Relaxed structures from a DFT study of Ta((CH3)3CN)(N(CH3)2) adsorbed on N-terminated ε-TaN(10-11)

They can include metastable forms and reference structures, such as a clean host or a free molecule. Learned potentials proposed many of the starting structures, and made any amorphous part.

A slab (C6H15N50Ta49), relaxed in rev-vdW-DF2 with the first 56 atoms held:
120
Lattice="10.7408 0 0 0 10.4199 0 0 0 27.5" pbc="T T F"
N 3.712 1.023 6
N 9.083 3.628 6
N 3.712 6.233 6
N 9.083 8.838 6
Ta 5.541 0 6.553
Ta 0.17 2.605 6.553
Ta 5.541 5.21 6.553
Ta 0.17 7.815 6.553
Ta 2.224 0 6.961
N 7.594 0.559 6.961
Ta 7.594 2.605 6.961
N 2.224 3.164 6.961
Ta 2.224 5.21 6.961
N 7.594 5.769 6.961
Ta 7.594 7.815 6.961
N 2.224 8.374 6.961
Ta 9.648 0 7.369
Ta 4.277 2.605 7.369
Ta 9.648 5.21 7.369
Ta 4.277 7.815 7.369
N 0.735 1.023 7.922
N 6.106 3.628 7.922
N 0.735 6.233 7.922
N 6.106 8.838 7.922
N 5.292 1.023 8.447
N 10.662 3.628 8.447
N 5.292 6.233 8.447
N 10.662 8.838 8.447
Ta 7.12 0 9
Ta 1.75 2.605 9
Ta 7.12 5.21 9
Ta 1.75 7.815 9
Ta 3.803 0 9.408
N 9.174 0.559 9.408
Ta 9.174 2.605 9.408
N 3.803 3.164 9.408
Ta 3.803 5.21 9.408
N 9.174 5.769 9.408
Ta 9.174 7.815 9.408
N 3.803 8.374 9.408
Ta 0.486 0 9.816
Ta 5.857 2.605 9.816
Ta 0.486 5.21 9.816
Ta 5.857 7.815 9.816
N 2.315 1.023 10.369
N 7.685 3.628 10.369
N 2.315 6.233 10.369
N 7.685 8.838 10.369
N 6.872 1.023 10.894
N 1.501 3.628 10.894
N 6.872 6.233 10.894
N 1.501 8.838 10.894
Ta 8.7 0 11.447
Ta 3.33 2.605 11.447
Ta 8.7 5.21 11.447
Ta 3.33 7.815 11.447
N 0.003 0.548 11.846
N 5.394 3.168 11.827
Ta 0.013 2.595 11.85
Ta 5.388 5.205 11.859
N 0.014 5.756 11.86
Ta 0.024 7.792 11.85
N 5.384 8.368 11.856
Ta 5.4 10.409 11.871
Ta 7.447 2.591 12.273
Ta 2.065 5.214 12.268
Ta 7.439 7.807 12.269
Ta 2.06 10.41 12.269
N 3.881 1.016 12.782
N 9.272 3.637 12.779
N 3.897 6.234 12.803
N 9.277 8.827 12.788
N 3.033 3.611 13.328
N 8.403 6.197 13.345
N 8.427 0.971 13.391
N 3.053 8.831 13.359
Ta 4.908 2.631 13.842
Ta 10.348 5.192 13.938
Ta 4.972 7.841 13.938
Ta 10.361 10.4 13.911
N 1.63 0.56 14.345
Ta 1.494 2.578 14.26
N 6.975 3.164 14.272
Ta 6.859 5.213 14.324
N 1.637 5.787 14.322
Ta 1.506 7.801 14.273
N 7.012 8.387 14.33
Ta 6.873 10.38 14.294
Ta 3.724 0.083 14.598
Ta 3.738 5.237 14.603
Ta 9.102 7.828 14.589
Ta 9.074 2.589 14.727
N 0.028 3.56 15.16
N 5.365 6.235 15.163
N 0.012 8.777 15.16
N 5.416 1.084 15.321
Ta 6.345 2.669 16.228
N 8.244 1.996 16.49
H 10.244 0.136 16.991
H 0.17 1.778 17.22
C 10.236 1.02 17.644
C 8.821 1.587 17.806
H 6.026 5.46 17.845
H 7.843 10.061 17.757
N 5.484 3.43 17.851
H 4.637 1.486 18.036
H 9.503 3.609 18.232
C 7.919 0.512 18.428
C 5.408 4.761 18.423
H 4.366 5.137 18.417
C 4.6 2.478 18.523
H 3.548 2.82 18.49
H 10.631 0.721 18.629
H 6.904 0.899 18.611
C 8.887 2.831 18.709
H 7.882 3.24 18.888
H 8.327 0.171 19.392
H 5.754 4.756 19.475
H 4.893 2.338 19.581
H 9.338 2.571 19.678

A slab (C6H15N50Ta49), relaxed in rev-vdW-DF2 with the first 56 atoms held:
120
Lattice="10.7408 0 0 0 10.4199 0 0 0 27.5" pbc="T T F"
N 3.712 1.023 6
N 9.083 3.628 6
N 3.712 6.233 6
N 9.083 8.838 6
Ta 5.541 0 6.553
Ta 0.17 2.605 6.553
Ta 5.541 5.21 6.553
Ta 0.17 7.815 6.553
Ta 2.224 0 6.961
N 7.594 0.559 6.961
Ta 7.594 2.605 6.961
N 2.224 3.164 6.961
Ta 2.224 5.21 6.961
N 7.594 5.769 6.961
Ta 7.594 7.815 6.961
N 2.224 8.374 6.961
Ta 9.648 0 7.369
Ta 4.277 2.605 7.369
Ta 9.648 5.21 7.369
Ta 4.277 7.815 7.369
N 0.735 1.023 7.922
N 6.106 3.628 7.922
N 0.735 6.233 7.922
N 6.106 8.838 7.922
N 5.292 1.023 8.447
N 10.662 3.628 8.447
N 5.292 6.233 8.447
N 10.662 8.838 8.447
Ta 7.12 0 9
Ta 1.75 2.605 9
Ta 7.12 5.21 9
Ta 1.75 7.815 9
Ta 3.803 0 9.408
N 9.174 0.559 9.408
Ta 9.174 2.605 9.408
N 3.803 3.164 9.408
Ta 3.803 5.21 9.408
N 9.174 5.769 9.408
Ta 9.174 7.815 9.408
N 3.803 8.374 9.408
Ta 0.486 0 9.816
Ta 5.857 2.605 9.816
Ta 0.486 5.21 9.816
Ta 5.857 7.815 9.816
N 2.315 1.023 10.369
N 7.685 3.628 10.369
N 2.315 6.233 10.369
N 7.685 8.838 10.369
N 6.872 1.023 10.894
N 1.501 3.628 10.894
N 6.872 6.233 10.894
N 1.501 8.838 10.894
Ta 8.7 0 11.447
Ta 3.33 2.605 11.447
Ta 8.7 5.21 11.447
Ta 3.33 7.815 11.447
Ta 0.013 2.597 11.838
N 5.386 3.177 11.813
Ta 0.02 7.801 11.848
Ta 5.384 0 11.868
N 0.008 0.558 11.853
Ta 5.382 5.212 11.854
N 0.02 5.761 11.861
N 5.385 8.377 11.865
Ta 7.441 2.593 12.262
Ta 2.091 5.226 12.278
Ta 7.438 7.819 12.264
Ta 2.07 10.412 12.261
N 3.89 1.02 12.809
N 9.286 3.621 12.795
N 3.9 6.247 12.817
N 9.269 8.832 12.786
N 3.037 3.607 13.323
N 8.421 6.213 13.332
N 8.385 0.974 13.354
N 3.051 8.806 13.36
Ta 10.32 0.012 13.912
Ta 4.969 2.623 13.859
Ta 10.373 5.207 13.945
Ta 4.998 7.806 13.937
Ta 6.782 0.051 14.309
N 1.587 0.546 14.268
N 7.011 3.175 14.299
Ta 6.89 5.188 14.252
N 1.641 5.81 14.309
Ta 1.476 7.806 14.257
N 7.002 8.458 14.313
Ta 1.576 2.551 14.373
Ta 9.115 2.626 14.601
Ta 9.084 7.842 14.59
Ta 3.637 10.406 14.682
Ta 3.752 5.095 14.754
N 5.421 6.17 15.136
N 0.019 3.556 15.175
N 10.723 8.783 15.156
N 5.293 1.127 15.317
Ta 3.807 2.372 16.361
N 3.422 4.333 16.593
H 1.044 0.568 16.746
N 3.16 0.326 16.837
H 0.837 5 17.157
H 1.8 6.499 17.206
C 1.807 0.092 17.375
H 1.586 9.431 17.41
H 5.16 10.263 17.434
C 1.587 5.557 17.737
H 3.934 9.034 17.845
C 4.126 10.119 17.775
C 2.872 4.741 17.899
H 4.212 6.444 18.018
H 1.81 2.846 18.146
H 1.728 0.492 18.404
C 3.941 5.568 18.626
C 2.567 3.45 18.683
H 1.167 5.807 18.725
H 4.016 0.126 18.791
H 3.495 2.853 18.84
H 4.855 4.975 18.782
H 3.566 5.911 19.603
H 2.168 3.648 19.69

A slab (C6H15N50Ta49), relaxed in rev-vdW-DF2 with the first 56 atoms held:
120
Lattice="10.7408 0 0 0 10.4199 0 0 0 27.5" pbc="T T F"
N 3.712 1.023 6
N 9.083 3.628 6
N 3.712 6.233 6
N 9.083 8.838 6
Ta 5.541 0 6.553
Ta 0.17 2.605 6.553
Ta 5.541 5.21 6.553
Ta 0.17 7.815 6.553
Ta 2.224 0 6.961
N 7.594 0.559 6.961
Ta 7.594 2.605 6.961
N 2.224 3.164 6.961
Ta 2.224 5.21 6.961
N 7.594 5.769 6.961
Ta 7.594 7.815 6.961
N 2.224 8.374 6.961
Ta 9.648 0 7.369
Ta 4.277 2.605 7.369
Ta 9.648 5.21 7.369
Ta 4.277 7.815 7.369
N 0.735 1.023 7.922
N 6.106 3.628 7.922
N 0.735 6.233 7.922
N 6.106 8.838 7.922
N 5.292 1.023 8.447
N 10.662 3.628 8.447
N 5.292 6.233 8.447
N 10.662 8.838 8.447
Ta 7.12 0 9
Ta 1.75 2.605 9
Ta 7.12 5.21 9
Ta 1.75 7.815 9
Ta 3.803 0 9.408
N 9.174 0.559 9.408
Ta 9.174 2.605 9.408
N 3.803 3.164 9.408
Ta 3.803 5.21 9.408
N 9.174 5.769 9.408
Ta 9.174 7.815 9.408
N 3.803 8.374 9.408
Ta 0.486 0 9.816
Ta 5.857 2.605 9.816
Ta 0.486 5.21 9.816
Ta 5.857 7.815 9.816
N 2.315 1.023 10.369
N 7.685 3.628 10.369
N 2.315 6.233 10.369
N 7.685 8.838 10.369
N 6.872 1.023 10.894
N 1.501 3.628 10.894
N 6.872 6.233 10.894
N 1.501 8.838 10.894
Ta 8.7 0 11.447
Ta 3.33 2.605 11.447
Ta 8.7 5.21 11.447
Ta 3.33 7.815 11.447
N 0.024 0.563 11.826
N 5.373 8.364 11.846
Ta 0.018 2.6 11.859
N 5.384 3.151 11.86
Ta 5.394 5.187 11.85
N 0.014 5.763 11.856
Ta 0.029 7.804 11.871
Ta 5.384 10.41 11.85
Ta 7.435 2.609 12.268
Ta 2.068 5.203 12.27
Ta 7.43 7.805 12.269
Ta 2.077 10.405 12.273
N 3.901 1.032 12.779
N 9.267 3.629 12.803
N 3.907 6.222 12.788
N 9.251 8.831 12.782
N 8.403 1.006 13.327
N 3.032 3.592 13.344
N 8.423 6.226 13.359
N 3.056 8.786 13.392
Ta 10.278 0.026 13.842
Ta 4.977 2.587 13.938
Ta 10.343 5.236 13.938
Ta 4.991 7.795 13.912
N 1.603 0.558 14.271
Ta 1.489 2.608 14.323
N 7.007 3.181 14.322
Ta 6.877 5.195 14.273
N 1.642 5.783 14.33
Ta 1.501 7.775 14.295
N 7 8.375 14.345
Ta 6.864 10.393 14.261
Ta 9.108 2.631 14.603
Ta 3.732 5.222 14.589
Ta 9.095 7.899 14.599
Ta 3.702 10.404 14.727
N 5.397 0.954 15.161
N 10.736 3.63 15.163
N 5.383 6.172 15.159
N 0.046 8.901 15.324
Ta 0.974 0.07 16.229
N 2.873 9.821 16.492
H 4.741 7.855 17.051
H 5.535 9.449 17.168
C 4.818 8.771 17.654
C 3.454 9.451 17.819
N 0.134 0.855 17.853
H 0.81 2.845 17.863
H 2.337 7.584 17.928
H 9.91 9.387 18.027
H 4.293 1.02 18.09
C 0.132 2.189 18.424
H 9.86 2.636 18.389
H 8.893 0.366 18.454
C 2.499 8.488 18.536
C 9.921 10.381 18.509
C 3.634 0.324 18.631
H 5.219 8.498 18.644
H 1.524 8.963 18.726
H 2.666 0.817 18.802
H 0.449 2.162 19.484
H 2.916 8.18 19.508
H 4.087 0.097 19.608
H 10.183 10.231 19.574

A slab (C6H15N50Ta49), relaxed in rev-vdW-DF2 with the first 56 atoms held:
120
Lattice="10.7408 0 0 0 10.4199 0 0 0 27.5" pbc="T T F"
N 3.712 1.023 6
N 9.083 3.628 6
N 3.712 6.233 6
N 9.083 8.838 6
Ta 5.541 0 6.553
Ta 0.17 2.605 6.553
Ta 5.541 5.21 6.553
Ta 0.17 7.815 6.553
Ta 2.224 0 6.961
N 7.594 0.559 6.961
Ta 7.594 2.605 6.961
N 2.224 3.164 6.961
Ta 2.224 5.21 6.961
N 7.594 5.769 6.961
Ta 7.594 7.815 6.961
N 2.224 8.374 6.961
Ta 9.648 0 7.369
Ta 4.277 2.605 7.369
Ta 9.648 5.21 7.369
Ta 4.277 7.815 7.369
N 0.735 1.023 7.922
N 6.106 3.628 7.922
N 0.735 6.233 7.922
N 6.106 8.838 7.922
N 5.292 1.023 8.447
N 10.662 3.628 8.447
N 5.292 6.233 8.447
N 10.662 8.838 8.447
Ta 7.12 0 9
Ta 1.75 2.605 9
Ta 7.12 5.21 9
Ta 1.75 7.815 9
Ta 3.803 0 9.408
N 9.174 0.559 9.408
Ta 9.174 2.605 9.408
N 3.803 3.164 9.408
Ta 3.803 5.21 9.408
N 9.174 5.769 9.408
Ta 9.174 7.815 9.408
N 3.803 8.374 9.408
Ta 0.486 0 9.816
Ta 5.857 2.605 9.816
Ta 0.486 5.21 9.816
Ta 5.857 7.815 9.816
N 2.315 1.023 10.369
N 7.685 3.628 10.369
N 2.315 6.233 10.369
N 7.685 8.838 10.369
N 6.872 1.023 10.894
N 1.501 3.628 10.894
N 6.872 6.233 10.894
N 1.501 8.838 10.894
Ta 8.7 0 11.447
Ta 3.33 2.605 11.447
Ta 8.7 5.21 11.447
Ta 3.33 7.815 11.447
N 0.024 0.563 11.827
N 5.373 8.363 11.846
Ta 0.018 2.6 11.859
N 5.384 3.151 11.86
Ta 5.394 5.187 11.85
N 0.014 5.763 11.856
Ta 0.029 7.804 11.871
Ta 5.384 10.41 11.85
Ta 7.435 2.609 12.268
Ta 2.068 5.202 12.27
Ta 7.43 7.805 12.269
Ta 2.077 10.406 12.273
N 3.901 1.032 12.78
N 9.267 3.629 12.803
N 3.906 6.222 12.788
N 9.251 8.831 12.782
N 8.403 1.006 13.328
N 3.033 3.592 13.345
N 8.423 6.226 13.358
N 3.057 8.786 13.39
Ta 10.279 0.026 13.841
Ta 4.978 2.587 13.938
Ta 10.343 5.236 13.938
Ta 4.99 7.795 13.911
N 1.605 0.56 14.272
Ta 1.488 2.608 14.324
N 7.007 3.182 14.322
Ta 6.877 5.196 14.273
N 1.642 5.782 14.33
Ta 1.503 7.775 14.295
N 7 8.374 14.345
Ta 6.865 10.392 14.26
Ta 9.108 2.632 14.603
Ta 3.732 5.223 14.589
Ta 9.094 7.898 14.598
Ta 3.704 10.402 14.727
N 5.398 0.954 15.161
N 10.735 3.63 15.164
N 5.382 6.172 15.16
N 0.044 8.899 15.321
Ta 0.974 0.063 16.226
N 2.87 9.797 16.485
H 4.904 7.96 16.958
H 5.53 9.61 17.25
C 4.866 8.824 17.638
H 2.503 7.39 17.652
H 0.649 2.852 17.84
C 3.436 9.353 17.796
N 0.112 0.82 17.85
H 10.014 9.294 18.042
H 4.069 0.948 18.314
C 0.037 2.151 18.422
H 9.735 2.525 18.426
C 2.546 8.236 18.358
H 8.926 0.204 18.508
H 1.518 8.592 18.532
C 9.979 10.285 18.53
H 5.251 8.501 18.619
C 3.461 0.14 18.748
H 2.446 0.523 18.929
H 2.942 7.867 19.317
H 0.392 2.147 19.472
H 10.282 10.145 19.586
H 3.903 10.269 19.714

A slab (C6H15N50Ta49), relaxed in rev-vdW-DF2 with the first 56 atoms held:
120
Lattice="10.7408 0 0 0 10.4199 0 0 0 27.5" pbc="T T F"
N 3.712 1.023 6
N 9.083 3.628 6
N 3.712 6.233 6
N 9.083 8.838 6
Ta 5.541 0 6.553
Ta 0.17 2.605 6.553
Ta 5.541 5.21 6.553
Ta 0.17 7.815 6.553
Ta 2.224 0 6.961
N 7.594 0.559 6.961
Ta 7.594 2.605 6.961
N 2.224 3.164 6.961
Ta 2.224 5.21 6.961
N 7.594 5.769 6.961
Ta 7.594 7.815 6.961
N 2.224 8.374 6.961
Ta 9.648 0 7.369
Ta 4.277 2.605 7.369
Ta 9.648 5.21 7.369
Ta 4.277 7.815 7.369
N 0.735 1.023 7.922
N 6.106 3.628 7.922
N 0.735 6.233 7.922
N 6.106 8.838 7.922
N 5.292 1.023 8.447
N 10.662 3.628 8.447
N 5.292 6.233 8.447
N 10.662 8.838 8.447
Ta 7.12 0 9
Ta 1.75 2.605 9
Ta 7.12 5.21 9
Ta 1.75 7.815 9
Ta 3.803 0 9.408
N 9.174 0.559 9.408
Ta 9.174 2.605 9.408
N 3.803 3.164 9.408
Ta 3.803 5.21 9.408
N 9.174 5.769 9.408
Ta 9.174 7.815 9.408
N 3.803 8.374 9.408
Ta 0.486 0 9.816
Ta 5.857 2.605 9.816
Ta 0.486 5.21 9.816
Ta 5.857 7.815 9.816
N 2.315 1.023 10.369
N 7.685 3.628 10.369
N 2.315 6.233 10.369
N 7.685 8.838 10.369
N 6.872 1.023 10.894
N 1.501 3.628 10.894
N 6.872 6.233 10.894
N 1.501 8.838 10.894
Ta 8.7 0 11.447
Ta 3.33 2.605 11.447
Ta 8.7 5.21 11.447
Ta 3.33 7.815 11.447
N 0.021 0.539 11.866
Ta 0.03 2.579 11.851
N 5.387 3.161 11.853
Ta 5.394 5.203 11.863
N 0.008 5.762 11.852
Ta 0.004 7.807 11.855
N 5.376 8.372 11.854
Ta 5.391 10.41 11.857
Ta 2.079 0.008 12.275
Ta 7.449 2.609 12.262
Ta 2.06 5.204 12.266
Ta 7.434 7.801 12.271
N 3.909 1.022 12.808
N 9.293 3.616 12.786
N 3.885 6.227 12.788
N 9.256 8.834 12.807
N 8.422 1.006 13.319
N 3.055 3.615 13.332
N 8.435 6.198 13.342
N 3.012 8.811 13.362
Ta 4.979 2.632 13.93
Ta 10.35 5.199 13.926
Ta 4.864 7.802 13.899
Ta 10.351 10.402 13.941
Ta 1.456 7.779 14.243
Ta 6.896 0.045 14.287
N 1.635 0.587 14.322
Ta 1.516 2.601 14.276
N 7.039 3.194 14.321
Ta 6.904 5.197 14.286
N 1.634 5.763 14.345
N 6.939 8.408 14.283
Ta 9.107 2.625 14.593
Ta 3.729 5.221 14.593
Ta 3.723 0.043 14.656
Ta 9.035 7.765 14.713
N 5.426 1.044 15.136
N 0.011 3.565 15.174
N 0.02 8.777 15.155
N 5.398 6.193 15.358
N 4.644 8.811 15.825
Ta 6.473 7.691 16.138
H 2.086 7.928 16.834
H 2.607 10.368 16.769
N 8.501 7.764 16.928
H 3.365 6.71 17.147
H 8.769 5.667 17.174
C 4.059 8.787 17.205
H 8.471 9.882 17.168
H 4.199 0.55 17.412
C 2.99 7.709 17.427
C 3.446 10.17 17.483
C 9.038 6.605 17.674
H 10.143 6.659 17.725
C 8.873 8.987 17.669
H 9.972 9.098 17.693
H 6.061 9.226 18.032
H 5.548 7.458 18.23
C 5.209 8.531 18.209
H 2.688 7.677 18.487
H 2.961 10.222 18.471
H 8.644 6.598 18.712
H 8.498 8.943 18.711
H 4.893 8.701 19.25
